Relaxed point defects in Sr3PdO4 (P2/m)

Each is one defect in a periodic cell, named by the atoms that it adds and removes. Nearby atoms may have rearranged, and its site needn't be the most stable one. Unless it was free, the lattice is the bulk crystal's, which may come from another functional.

Sr in place of one O atom (O63Pd16Sr49, charge +2), relaxed in r2SCAN:
128
Lattice="7.1283 -7.8012 0.0118 7.1283 7.8012 0.0118 -0.0649 0 18.1681" pbc="T T T"
O 10.464 -3.917 0.025
O 6.973 -0.001 0.041
O 10.464 3.915 0.025
Sr 8.777 -5.903 0.056
O 6.985 -3.948 0.057
Sr 5.287 -1.928 0.081
O 3.343 -0.001 0.056
Sr 5.287 1.927 0.08
O 6.986 3.946 0.057
Sr 8.778 5.902 0.057
Sr 12.832 0 1.663
O 7.122 -1.982 2.005
O 10.949 -1.894 2.005
O 10.949 1.893 2.005
O 7.125 1.98 2.006
Pd 10.633 -3.846 2.071
O 3.732 -1.979 2.143
Pd 3.466 -0.001 2.113
Pd 7.192 -0.001 2.095
Pd 10.227 -0.001 2.062
O 3.733 1.977 2.143
Pd 10.633 3.844 2.071
Pd 7.183 -3.972 2.155
Pd 7.183 3.97 2.155
O 7.157 -5.967 2.257
O 7.155 5.966 2.256
Pd 0.784 -0.001 3.021
Sr 5.424 -1.919 3.956
Sr 8.914 -1.939 4.011
Sr 5.425 1.916 3.956
Sr 8.914 1.938 4.012
Sr 5.339 -5.663 4.071
O 10.75 -3.815 4.148
Sr 2 -2.206 4.096
O 7.192 -0.002 4.138
O 10.675 -0.001 4.091
Sr 2 2.202 4.096
O 10.75 3.813 4.148
Sr 5.339 5.662 4.072
O 7.203 -3.884 4.187
O 3.583 -0.001 4.152
O 7.202 3.883 4.187
O 5.393 -5.883 6.533
O 5.391 5.882 6.534
Sr 7.15 -3.866 6.641
O 1.801 -1.962 6.554
O 5.354 -1.964 6.554
O 8.927 -1.954 6.552
Sr 0.043 -0.001 6.642
Sr 3.597 -0.001 6.589
Sr 7.135 0.001 6.603
Sr 10.701 0.002 6.59
O 1.801 1.961 6.555
O 5.353 1.962 6.552
O 8.926 1.952 6.552
Sr 7.15 3.864 6.642
Sr 3.596 -3.92 6.653
Sr 3.598 3.917 6.653
O -0.013 0 9.038
Sr 5.326 -5.849 9.121
O 3.551 -3.904 9.107
O 7.106 -3.899 9.116
Sr 1.777 -1.957 9.12
Sr 5.333 -1.937 9.134
Sr 8.897 -1.939 9.134
O 3.547 0 9.101
O 7.109 0 9.102
O 10.678 -0.003 9.097
Sr 5.334 1.937 9.132
Sr 8.9 1.936 9.131
Sr 1.777 1.956 9.12
O 3.55 3.904 9.105
O 7.108 3.896 9.117
Sr 5.33 5.845 9.124
O 8.86 -5.854 11.638
Sr 3.522 -3.89 11.635
Sr 7.089 -3.893 11.637
O 12.415 -1.957 11.637
O 8.856 -1.947 11.641
Sr -0.036 -0.002 11.581
Sr 3.531 -0.001 11.637
Sr 7.08 -0.001 11.645
Sr 10.643 0 11.636
O 8.856 1.947 11.64
O 12.417 1.956 11.635
Sr 3.52 3.889 11.634
Sr 7.088 3.893 11.636
O 8.861 5.852 11.638
O 5.295 -1.946 11.653
O 5.294 1.945 11.652
O 14.148 -0.001 13.978
O 10.565 -3.963 14.078
O 7.009 -3.889 14.079
O 3.456 -0.001 14.092
O 7.016 -0.001 14.09
O 10.57 -0.001 14.068
O 7.009 3.887 14.079
O 10.564 3.961 14.078
Sr 8.851 -1.954 14.21
Sr 1.713 -1.925 14.195
Sr 5.294 -1.941 14.249
Sr 12.409 -1.949 14.174
Sr 1.713 1.923 14.195
Sr 5.294 1.939 14.249
Sr 12.409 1.948 14.172
Sr 8.851 1.951 14.209
O 10.696 -1.972 16.024
Pd 14.056 -0.001 16.011
O 10.696 1.97 16.023
O 7.223 -5.851 16.131
Pd 10.466 -3.951 16.102
Pd 6.994 -3.896 16.103
Pd 3.389 -0.001 16.132
Pd 6.982 -0.001 16.124
Pd 10.449 -0.001 16.104
Pd 6.994 3.894 16.103
Pd 10.466 3.949 16.102
O 7.224 5.849 16.132
O 3.728 -1.936 16.205
O 7.274 -1.949 16.175
O 3.727 1.934 16.206
O 7.273 1.947 16.174
Sr 5.145 -5.62 17.847
Sr 5.146 5.618 17.847
O 13.982 -0.001 17.979
Sr 8.73 -1.989 18.167
O 10.608 -0.001 18.175
Sr 8.73 1.987 18.166

Sr in place of one O atom (O63Pd16Sr49, charge +4), relaxed in r2SCAN:
128
Lattice="7.1283 -7.8012 0.0118 7.1283 7.8012 0.0118 -0.0649 0 18.1681" pbc="T T T"
Pd 3.634 -3.896 2.048
O 3.335 -1.949 2.02
Pd 0.036 0 2.004
Pd 3.622 0 2.046
O 3.335 1.95 2.02
Pd 3.634 3.897 2.048
O 6.883 -5.849 2.054
Pd 7.176 -3.897 2.052
O 10.485 -1.951 2.076
O 6.897 -1.948 2.056
Pd 7.193 0 2.059
Pd 10.77 0 2.063
O 6.897 1.949 2.056
O 10.485 1.952 2.076
Pd 7.176 3.898 2.052
O 6.883 5.849 2.054
Sr 8.84 -5.84 3.856
Sr 12.398 -1.96 3.869
Sr 5.279 -1.935 3.904
Sr 8.839 -1.947 3.907
Sr 5.278 1.936 3.905
Sr 8.84 1.949 3.908
Sr 12.398 1.96 3.87
Sr 8.84 5.839 3.856
O 3.575 -3.894 4.103
O 7.109 -3.912 4.113
O 3.536 0 4.097
O 7.131 0.001 4.11
O 10.731 0 4.121
O 14.221 0 4.06
O 3.574 3.895 4.104
O 7.108 3.913 4.112
Sr 0.07 0.001 6.296
Sr 10.538 -4.037 6.485
Sr 7.108 -3.818 6.514
O 8.893 -1.983 6.537
Sr 3.495 0.001 6.508
Sr 7.09 -0.002 6.505
Sr 10.586 -0.001 6.513
O 8.892 1.982 6.54
Sr 7.105 3.82 6.512
Sr 10.537 4.038 6.482
O 8.855 -5.866 6.555
O 5.286 -1.98 6.577
O 5.288 1.979 6.578
O 8.855 5.866 6.556
O 12.593 -1.667 7.049
O 12.591 1.668 7.051
Sr 8.82 -5.745 9.098
Sr 5.172 -4.973 9.088
O 3.328 -3.654 9.09
O 7.112 -3.712 9.098
Sr 8.826 -1.922 9.092
Sr 5.261 -1.743 9.091
O 3.323 0.001 9.092
O 7.024 0.003 9.097
O 10.426 0 9.101
Sr 12.609 -0.002 9.099
Sr 5.258 1.746 9.091
Sr 8.829 1.921 9.094
O 3.328 3.654 9.091
O 7.114 3.712 9.097
Sr 5.172 4.975 9.088
Sr 8.82 5.746 9.098
O 12.602 -1.665 11.149
O 12.601 1.665 11.147
O 5.28 -1.979 11.615
O 5.28 1.977 11.615
O 8.855 -5.855 11.652
Sr 3.421 -3.767 11.695
Sr 7.121 -3.815 11.672
O 8.89 -1.973 11.66
Sr 3.505 -0.001 11.665
Sr 7.102 -0.001 11.676
Sr 10.61 0 11.674
O 8.889 1.974 11.66
Sr 3.423 3.769 11.693
Sr 7.118 3.816 11.673
O 8.853 5.855 11.652
Sr 0.08 0.001 11.868
O 7.02 -3.904 14.078
O 10.615 -3.887 14.084
O 3.446 0.001 14.075
O 7.042 0.001 14.078
O 10.64 0 14.081
O 7.021 3.904 14.079
O 10.616 3.888 14.084
O 14.126 0 14.152
Sr 5.341 -5.842 14.328
Sr 1.784 -1.968 14.317
Sr 5.347 -1.94 14.272
Sr 8.911 -1.941 14.282
Sr 5.347 1.942 14.271
Sr 8.912 1.942 14.282
Sr 1.783 1.968 14.317
Sr 5.341 5.841 14.328
O 7.257 -5.846 16.144
Pd 7.015 -3.887 16.134
Pd 10.599 -3.895 16.134
O 3.734 -1.952 16.143
Pd 3.458 0 16.121
Pd 7.029 0 16.126
Pd 10.603 0 16.134
O 3.735 1.953 16.143
Pd 7.015 3.887 16.134
Pd 10.599 3.896 16.134
O 7.257 5.847 16.144
O 7.325 -1.946 16.165
O 10.883 -1.948 16.173
Pd 14.127 0 16.181
O 7.325 1.946 16.165
O 10.883 1.948 16.173
Sr 1.816 -1.959 18.136
Sr 1.817 1.96 18.136
Sr 5.363 -5.838 18.164
O 3.694 -3.904 18.166
O 7.269 -3.904 18.174
Sr 5.37 -1.941 18.161
Sr 8.933 -1.945 18.177
O 0.189 0 18.159
O 3.707 0 18.162
O 7.253 0 18.175
O 10.821 0 18.181
Sr 5.371 1.942 18.161
Sr 8.933 1.945 18.177
O 3.694 3.904 18.166
O 7.269 3.904 18.174
Sr 5.363 5.839 18.164

Sr in place of one O atom (O63Pd16Sr49, charge +1, atomic moments summing to 1 μB), relaxed in r2SCAN:
128
Lattice="7.1283 -7.8012 0.0118 7.1283 7.8012 0.0118 -0.0649 0 18.1681" pbc="T T T"
O 6.931 -0.001 0.041
Sr 8.746 -5.907 0.08
O 6.969 -3.932 0.053
Sr 5.273 -1.929 0.084
O 3.303 -0.001 0.056
Sr 5.273 1.927 0.084
O 6.969 3.931 0.053
Sr 8.746 5.905 0.08
Sr 12.54 -0.001 1.691
O 7.136 -1.981 2.007
O 10.919 -1.908 1.994
O 10.919 1.906 1.995
O 7.135 1.979 2.007
Pd 10.674 -3.854 2.061
O 3.725 -1.964 2.143
Pd 3.464 -0.001 2.12
Pd 7.141 -0.001 2.1
Pd 9.918 -0.001 2.08
O 3.725 1.962 2.144
Pd 10.674 3.852 2.061
O 7.09 -5.963 2.223
Pd 7.17 -3.972 2.154
Pd 7.169 3.97 2.155
O 7.09 5.961 2.223
Pd 0.663 -0.001 2.864
Sr 8.943 -1.957 4.018
Sr 5.429 -1.928 3.953
Sr 5.429 1.926 3.953
Sr 8.943 1.955 4.018
Sr 5.321 -5.691 4.074
O 3.627 -3.966 4.14
Sr 1.991 -2.156 4.062
O 7.191 -0.001 4.142
Sr 1.991 2.154 4.063
O 3.627 3.964 4.139
Sr 5.321 5.69 4.073
O 7.209 -3.897 4.185
O 3.609 -0.001 4.163
O 10.812 -0.001 4.18
O 7.209 3.895 4.186
O 5.41 -5.86 6.565
Sr 3.605 -3.903 6.641
Sr 7.157 -3.873 6.631
O 1.809 -1.955 6.552
O 5.366 -1.96 6.56
O 8.939 -1.962 6.571
Sr 0.048 0 6.633
Sr 3.6 -0.002 6.596
Sr 7.152 0 6.602
Sr 10.717 -0.001 6.604
O 1.81 1.953 6.553
O 5.365 1.957 6.561
O 8.939 1.96 6.571
Sr 3.605 3.902 6.641
Sr 7.157 3.87 6.633
O 5.411 5.859 6.564
O 0 -0.001 9.041
Sr 5.341 -5.841 9.128
O 3.556 -3.9 9.103
O 7.122 -3.896 9.121
Sr 1.788 -1.953 9.117
Sr 5.343 -1.939 9.125
Sr 8.907 -1.936 9.134
O 3.556 0.001 9.121
O 7.116 -0.002 9.11
O 10.692 -0.001 9.115
Sr 5.347 1.938 9.127
Sr 8.905 1.934 9.135
Sr 1.786 1.952 9.118
O 3.556 3.897 9.103
O 7.123 3.897 9.122
Sr 5.34 5.84 9.125
O 5.305 -5.838 11.63
Sr 3.536 -3.881 11.631
Sr 7.1 -3.892 11.641
O 8.865 -1.958 11.638
O 1.738 -1.948 11.627
O 5.309 -1.94 11.646
Sr -0.023 0 11.594
Sr 10.655 -0.001 11.626
O 1.74 1.945 11.628
O 5.306 1.938 11.648
O 8.868 1.958 11.639
Sr 3.534 3.881 11.632
Sr 7.099 3.887 11.641
O 5.306 5.836 11.628
Sr 3.537 -0.002 11.656
Sr 7.102 0.001 11.652
O 10.596 -0.001 14.017
O 14.175 -0.001 13.999
O 7.029 -3.898 14.078
O 3.477 0 14.096
O 7.031 -0.001 14.088
O 3.454 3.836 14.055
O 7.029 3.897 14.078
O 10.583 3.964 14.066
Sr 1.73 -1.917 14.22
Sr 8.874 -1.946 14.217
Sr 12.426 -1.942 14.186
Sr 1.729 1.916 14.221
Sr 8.874 1.944 14.217
Sr 12.426 1.94 14.188
Sr 5.314 -1.944 14.254
Sr 5.315 1.943 14.254
O 10.718 -1.978 16.005
O 10.717 1.977 16.004
O 7.233 -5.852 16.142
Pd 10.483 -3.951 16.098
Pd 6.997 -3.895 16.111
Pd 3.388 -0.001 16.14
Pd 6.984 -0.001 16.13
Pd 10.491 -0.001 16.078
Pd 14.038 -0.001 16.051
Pd 6.996 3.893 16.111
Pd 10.483 3.95 16.098
O 7.234 5.85 16.142
O 3.74 -1.932 16.189
O 7.289 -1.948 16.153
O 3.74 1.931 16.189
O 7.289 1.946 16.153
Sr 5.148 -5.632 17.861
Sr 5.148 5.63 17.861
O 13.883 -0.001 18.024
O 10.55 -0.001 18.093
O 10.39 -3.942 18.18
Sr 8.747 -1.992 18.162
Sr 8.747 1.99 18.162
O 10.39 3.94 18.18

Pd in place of one O atom (O63Pd17Sr48, charge -1, atomic moments summing to 3 μB), loosely relaxed in r2SCAN:
128
Lattice="7.1283 -7.8012 0.0118 7.1283 7.8012 0.0118 -0.0649 0 18.1681" pbc="T T T"
Sr 8.823 1.949 0.043
Sr 5.398 -1.951 0.068
Sr 8.992 -2.038 0.083
Sr 1.862 -1.865 0.07
Sr 5.399 5.848 0.067
Pd 8.827 -5.849 1.908
O 6.377 -5.851 2.024
O 7.4 -2.035 2.044
O 7.091 1.95 2.048
O 7.403 5.935 2.043
Pd 7.012 -3.974 2.08
Pd 3.564 -3.871 2.074
O 10.917 -2.017 2.068
O 3.786 -1.885 2.056
Pd 7.061 -0.045 2.084
Pd 10.692 -0.031 2.086
Pd 14.141 0.073 2.091
Pd 3.621 0.267 2.063
O 10.367 1.95 2.062
Pd 3.623 3.634 2.063
Pd 7.061 3.945 2.084
Sr 9.003 -2.029 3.916
Sr 1.875 -1.872 3.904
Sr 5.403 -1.936 3.943
Sr 8.821 1.951 3.934
Sr 5.403 5.838 3.943
Sr 5.384 1.95 4.013
O 3.553 -3.85 4.144
Sr 12.295 1.951 4.052
O 7.086 -7.755 4.157
O 7.085 -3.946 4.158
O 7.124 -0.035 4.168
O 10.681 -0.05 4.155
O 3.568 0.155 4.17
O 3.569 3.746 4.17
O 7.123 3.935 4.167
Sr 8.871 -5.851 4.458
O 5.33 -5.849 6.604
Sr 3.534 -3.888 6.563
Sr 7.081 -3.851 6.62
O 5.338 -1.95 6.58
O 8.913 -1.982 6.576
O 1.787 -1.914 6.565
Sr 3.606 -0.03 6.619
Sr 7.143 -0.002 6.569
Sr 10.665 -0.013 6.575
O 8.91 1.949 6.585
O 5.366 1.954 6.598
Sr 3.602 3.932 6.619
Sr 7.146 3.904 6.569
O 5.339 5.848 6.58
Sr 7.081 7.752 6.62
O 1.776 1.95 6.769
Sr 5.322 -5.85 9.108
O 3.541 -3.892 9.094
O 7.095 -3.881 9.123
Sr 8.9 -1.956 9.113
Sr 1.769 -1.947 9.101
Sr 5.332 -1.945 9.119
O 3.561 -0.01 9.123
O 7.125 -0.007 9.1
O 10.667 -0.006 9.106
Sr 5.349 1.948 9.11
Sr 8.9 1.953 9.112
O 3.566 3.91 9.123
O 7.119 3.907 9.099
Sr 5.331 5.849 9.118
O 7.098 7.783 9.122
Sr 1.765 1.952 9.161
O 5.315 -5.85 11.63
Sr 3.535 -3.903 11.621
Sr 7.102 -3.874 11.63
O 1.759 -1.953 11.618
O 5.318 -1.955 11.629
O 8.886 -1.944 11.63
Sr 3.561 -0.023 11.623
Sr 7.117 -0.001 11.621
Sr 10.664 0.002 11.634
O 8.884 1.949 11.647
O 5.324 1.953 11.632
Sr 3.558 3.925 11.623
Sr 7.121 3.903 11.621
O 5.318 5.853 11.629
Sr 7.101 7.774 11.629
O 1.753 1.949 11.662
O 3.506 -3.862 14.05
O 7.08 -3.819 14.033
O 10.656 -3.828 14.038
O 3.527 -0.074 14.026
O 7.091 -0.026 14.039
O 7.089 3.925 14.039
O 7.08 7.719 14.033
O 10.634 -0.038 14.062
Sr 1.751 1.95 14.125
Sr 1.79 -1.959 14.227
Sr 5.364 -1.942 14.219
Sr 8.92 -1.942 14.239
Sr 5.382 1.949 14.193
Sr 12.375 1.951 14.2
Sr 5.364 5.842 14.219
Sr 8.864 1.95 14.271
O 7.019 -5.851 15.833
O 3.659 1.949 15.89
Pd 6.978 -3.872 16.079
Pd 3.532 -0.019 16.065
Pd 7.028 -0.039 16.115
Pd 10.573 -0.035 16.12
Pd 14.106 -0.03 16.09
O 7.149 1.95 16.122
O 10.675 1.95 16.053
Pd 3.533 3.918 16.064
Pd 7.026 3.938 16.114
Pd 10.574 3.935 16.12
O 7.434 -1.972 16.222
O 11.001 -1.956 16.225
O 3.874 -1.946 16.214
O 7.432 5.871 16.221
Sr 8.819 -5.851 17.522
O 6.954 -4.015 18.146
O 3.445 0.128 18.125
Sr 5.318 1.949 18.082
Sr 12.262 1.949 18.091
O 3.447 3.769 18.126
O 6.975 -0.02 18.171
O 10.493 -0.004 18.174
O 14.083 0.112 18.157
O 6.975 3.917 18.171
O 10.491 3.901 18.174
